Relaxed surfaces of MoTeSe (P-3m1)

Miller indices refer to the conventional cell with roughly a = 3.4 Å, c = 14.2 Å. A slab's termination, or an adsorbate's site, needn't be the most stable one. Unless it was free, the lattice is the bulk crystal's, which may come from another functional.

A (0001) slab (2 Mo, 2 Se and 2 Te atoms), relaxed in r2SCAN+D4:
6
Lattice="3.4251 0 0 -1.7125 2.9662 0 0 0 25.0878" pbc="T T F"
Se 1.713 0.989 7.29
Mo 0 1.977 8.892
Te 1.713 0.989 10.742
Te 0 1.977 14.346
Mo 1.713 0.989 16.195
Se 0 1.977 17.798

A (0001) slab (2 Mo, 2 Se and 2 Te atoms), relaxed in r2SCAN+D4:
6
Lattice="3.4251 0 0 -1.7125 2.9662 0 0 0 24.7073" pbc="T T F"
Te 0 1.977 7.29
Mo 1.713 0.989 9.139
Se 0 1.977 10.742
Se 1.713 0.989 13.966
Mo 0 1.977 15.568
Te 1.713 0.989 17.417
